Relaxed structures: Pmn21 WTe2(001) on Fm-3m Au(111)

6 cells of WTe2(001) on 19 of Au(111), with [3-10] along [2-53]; the film is strained by +4.6% and +0.9% in the plane and −3.5% along its normal. The learned potential PET-MAD placed the film on the substrate, for up to three pairs of terminations. DFT then relaxed up to 6 Å on each side of the interface, with the rest of the substrate held and the rest of the film rigid, and the same atoms of each slab alone.

The strained slab of Pmn21 WTe2(001) alone (48 Te and 24 W atoms), relaxed in r2SCAN+rVV10:
72
Lattice="-1.4537 -12.5892 0 10.1757 -7.5535 0 0 0 25.6" pbc="T T F"
Te 3.023 -14.388 7.296
Te 8.84 -11.869 7.294
Te 1.571 -11.03 7.293
Te 7.384 -8.513 7.296
Te 0.116 -7.674 7.296
Te 5.933 -5.155 7.294
Te 8.147 -18.15 7.901
Te 6.694 -14.79 7.901
Te 5.239 -11.436 7.901
Te 3.786 -8.076 7.901
Te 2.332 -4.722 7.901
Te 0.879 -1.361 7.901
W 9.016 -13.781 9.219
W 1.748 -12.942 9.219
W 7.563 -10.429 9.219
W 0.295 -9.59 9.219
W 6.109 -7.068 9.219
W 4.656 -3.715 9.219
W 5.992 -17.094 9.446
W 4.538 -13.739 9.446
W 3.085 -10.379 9.446
W 8.899 -7.864 9.446
W 1.631 -7.026 9.446
W 0.177 -3.665 9.446
Te 8.318 -16.085 10.734
Te 6.863 -12.73 10.735
Te -0.405 -11.891 10.735
Te 5.411 -9.37 10.734
Te 3.956 -6.016 10.735
Te 2.503 -2.656 10.734
Te 4.717 -15.652 11.373
Te 3.265 -12.294 11.372
Te 9.077 -9.777 11.373
Te 1.809 -8.938 11.373
Te 7.626 -6.419 11.372
Te 0.357 -5.58 11.372
Te 7.744 -14.341 14.237
Te 0.475 -13.502 14.237
Te 6.29 -10.984 14.237
Te -0.978 -10.145 14.237
Te 4.836 -7.627 14.237
Te 3.383 -4.27 14.237
Te 5.521 -17.298 14.88
Te 4.067 -13.941 14.88
Te 2.614 -10.583 14.88
Te 8.428 -8.066 14.88
Te 1.16 -7.226 14.88
Te -0.294 -3.869 14.88
W 8.995 -15.793 16.169
W 7.541 -12.436 16.169
W 0.273 -11.597 16.169
W 6.087 -9.079 16.169
W 4.634 -5.722 16.169
W 3.18 -2.365 16.169
W 7.684 -18.354 16.377
W 6.231 -14.997 16.377
W 4.777 -11.64 16.377
W 3.323 -8.283 16.377
W 1.87 -4.926 16.377
W 0.416 -1.568 16.377
Te 3.887 -16.016 17.699
Te 2.433 -12.659 17.699
Te 8.248 -10.141 17.699
Te 0.979 -9.302 17.699
Te 6.794 -6.784 17.699
Te -0.474 -5.944 17.699
Te 7.485 -16.446 18.31
Te 6.031 -13.089 18.31
Te -1.238 -12.249 18.31
Te 4.577 -9.732 18.31
Te 3.124 -6.374 18.31
Te 1.67 -3.017 18.31
